Relaxed structures: Pm-3n Nb3Pt(100) on Pm-3m FeNi3(100)

1 cell of Nb3Pt(100) on 2 of FeNi3(100), with [001] along [011]; the film is strained by −3.9% and −3.9% in the plane and +3.2% along its normal. The learned potential PET-MAD placed the film on the substrate, for up to three pairs of terminations. DFT then relaxed up to 6 Å on each side of the interface, with the rest of the substrate held and the rest of the film rigid, and the same atoms of each slab alone.

The interface (8 Fe, 15 Nb, 24 Ni and 5 Pt atoms), relaxed in r2SCAN+rVV10:
52
Lattice="3.5046 3.5046 0 -3.5046 3.5046 0 0 0 40.32" pbc="T T F"
Ni 0 1.752 7.147
Ni -1.752 3.505 7.147
Ni 1.752 3.505 7.147
Ni 0 5.257 7.147
Fe 0 0 8.899
Ni -1.752 1.752 8.899
Ni 1.752 1.752 8.899
Fe 0 3.505 8.899
Ni 0 1.752 10.652
Ni -1.752 3.505 10.652
Ni 1.752 3.505 10.652
Ni 0 5.257 10.652
Fe 0 0 12.404
Ni -1.752 1.752 12.404
Ni 1.752 1.752 12.404
Fe 0 3.505 12.404
Ni 0 1.752 14.156
Ni -1.752 3.505 14.156
Ni 1.752 3.505 14.156
Ni 0 5.257 14.156
Ni 1.75 1.751 15.898
Fe 0.001 3.501 15.898
Fe 3.491 3.514 15.919
Ni 1.746 5.26 15.903
Ni -1.75 3.51 17.639
Ni -0.014 5.25 17.639
Ni -0.001 1.769 17.658
Ni 1.728 3.502 17.658
Fe 0.036 6.965 19.348
Ni 1.695 1.802 19.411
Ni 1.788 5.213 19.35
Fe -0.125 3.618 19.488
Nb -0.011 1.696 21.506
Nb 1.729 3.433 21.517
Pt 0.861 6.036 21.542
Nb -0.916 4.314 22.58
Pt 0.835 2.563 24.088
Nb -0.032 6.935 24.123
Nb 1.719 5.183 24.152
Nb -0.922 4.316 25.349
Nb -0.038 1.69 26.743
Nb 1.704 3.432 26.743
Pt 0.832 6.066 26.742
Nb -0.921 4.312 28.037
Pt 0.833 2.559 29.335
Nb 1.701 5.192 29.413
Nb -0.038 6.929 29.411
Nb -0.925 4.306 30.702
Nb -0.024 1.709 31.952
Nb 1.682 3.416 31.956
Pt 0.822 6.061 32.065
Nb -0.935 4.306 33.214

The strained slab of Pm-3n Nb3Pt(100) alone (15 Nb and 5 Pt atoms), relaxed in r2SCAN+rVV10:
20
Lattice="3.5046 3.5046 0 -3.5046 3.5046 0 0 0 25.6" pbc="T T F"
Nb -0.057 1.716 6.941
Nb 1.667 3.44 6.942
Pt 0.804 6.082 7.043
Nb -0.948 4.33 7.987
Pt 0.804 2.578 9.479
Nb 3.426 3.46 9.569
Nb 1.686 5.2 9.57
Nb -0.948 4.33 10.773
Nb -0.067 1.707 12.156
Nb 1.675 3.449 12.156
Pt 0.802 6.084 12.155
Nb -0.95 4.329 13.45
Pt 0.804 2.576 14.747
Nb 3.438 3.442 14.824
Nb 1.671 5.209 14.826
Nb -0.954 4.323 16.115
Nb -0.053 1.727 17.365
Nb 1.652 3.434 17.369
Pt 0.793 6.078 17.478
Nb -0.964 4.323 18.627

The interface (8 Fe, 15 Nb, 24 Ni and 5 Pt atoms), relaxed in r2SCAN+rVV10:
52
Lattice="3.5046 3.5046 0 -3.5046 3.5046 0 0 0 40.32" pbc="T T F"
Fe 0 0 7.148
Ni -1.752 1.752 7.148
Ni 1.752 1.752 7.148
Fe 0 3.505 7.148
Ni 0 1.752 8.901
Ni -1.752 3.505 8.901
Ni 1.752 3.505 8.901
Ni 0 5.257 8.901
Fe 0 0 10.653
Ni -1.752 1.752 10.653
Ni 1.752 1.752 10.653
Fe 0 3.505 10.653
Ni 0 1.752 12.405
Ni -1.752 3.505 12.405
Ni 1.752 3.505 12.405
Ni 0 5.257 12.405
Fe 0 0 14.157
Ni -1.752 1.752 14.157
Ni 1.752 1.752 14.157
Fe 0 3.505 14.157
Ni 0.004 1.747 15.917
Ni -1.757 3.508 15.917
Ni 1.756 3.503 15.903
Ni -0.001 5.26 15.903
Ni 1.742 5.246 17.634
Ni 1.761 1.76 17.668
Fe 0.013 3.517 17.655
Fe 3.484 3.484 17.719
Ni 0.003 1.764 19.344
Ni -1.74 3.506 19.344
Ni 1.727 3.535 19.478
Ni 0.032 5.231 19.477
Nb -1.794 5.212 21.412
Pt -0.977 2.525 21.484
Nb -0.057 6.949 21.457
Nb 0.786 4.286 22.499
Pt -0.957 6.046 24.016
Nb -0.078 1.667 24.071
Nb -1.833 3.422 24.071
Nb 0.799 4.297 25.278
Pt -0.957 2.546 26.676
Nb -1.826 5.178 26.677
Nb -0.085 6.92 26.677
Nb 0.795 4.295 27.971
Nb -0.088 1.671 29.347
Nb -1.826 3.408 29.345
Pt -0.955 6.047 29.268
Nb 0.792 4.289 30.636
Nb 1.692 1.693 31.886
Nb 3.398 3.4 31.89
Pt -0.966 2.54 31.999
Nb 0.782 4.29 33.148

The interface (8 Fe, 15 Nb, 24 Ni and 5 Pt atoms), relaxed in r2SCAN+rVV10:
52
Lattice="3.5046 3.5046 0 -3.5046 3.5046 0 0 0 40.32" pbc="T T F"
Ni 0 1.752 7.426
Ni -1.752 3.505 7.426
Ni 1.752 3.505 7.426
Ni 0 5.257 7.426
Fe 0 0 9.178
Ni -1.752 1.752 9.178
Ni 1.752 1.752 9.178
Fe 0 3.505 9.178
Ni 0 1.752 10.93
Ni -1.752 3.505 10.93
Ni 1.752 3.505 10.93
Ni 0 5.257 10.93
Fe 0 0 12.683
Ni -1.752 1.752 12.683
Ni 1.752 1.752 12.683
Fe 0 3.505 12.683
Ni 0 1.752 14.435
Ni -1.752 3.505 14.435
Ni 1.752 3.505 14.435
Ni 0 5.257 14.435
Fe 0.024 3.485 16.213
Ni -1.734 5.242 16.165
Ni 1.762 5.233 16.198
Fe -0.006 6.983 16.165
Ni 0.068 1.671 17.908
Ni -1.775 3.505 17.876
Ni 1.801 3.437 17.977
Ni 0.004 5.247 17.953
Ni -1.644 1.733 19.526
Fe -0.105 3.394 19.521
Fe -3.381 3.384 19.867
Ni -1.714 5.196 19.866
Nb 1.234 3.981 21.348
Nb -1.478 3.202 22.126
Nb 0.276 1.444 22.31
Pt -0.541 5.747 22.52
Nb 1.18 3.999 23.894
Nb 0.319 6.627 25.036
Pt -0.583 2.254 25.072
Nb -1.434 4.877 25.054
Nb 1.194 3.99 26.46
Nb 0.311 1.374 27.716
Nb -1.428 3.116 27.713
Pt -0.558 5.752 27.716
Nb 1.191 3.996 29.066
Pt -0.56 2.246 30.311
Nb -1.432 4.878 30.324
Nb 0.315 6.628 30.327
Nb 1.193 4.002 31.8
Nb 0.29 1.399 32.894
Nb -1.409 3.096 32.886
Pt -0.562 5.755 32.857

The strained slab of Pm-3n Nb3Pt(100) alone (15 Nb and 5 Pt atoms), relaxed in r2SCAN+rVV10:
20
Lattice="3.5046 3.5046 0 -3.5046 3.5046 0 0 0 25.6" pbc="T T F"
Nb 1.23 3.924 6.978
Pt -0.523 5.677 8.065
Nb 0.33 1.32 8.209
Nb -1.376 3.026 8.208
Nb 1.229 3.925 9.506
Nb -1.396 4.805 10.759
Nb 0.35 6.551 10.756
Pt -0.523 2.173 10.852
Nb 1.229 3.926 12.152
Nb 0.346 1.302 13.447
Nb -1.393 3.044 13.444
Pt -0.522 5.68 13.447
Nb 1.226 3.924 14.797
Pt -0.525 2.174 16.042
Nb -1.396 4.806 16.055
Nb 0.351 6.556 16.058
Nb 1.228 3.93 17.531
Nb 0.326 1.327 18.625
Nb -1.373 3.024 18.617
Pt -0.526 5.683 18.588
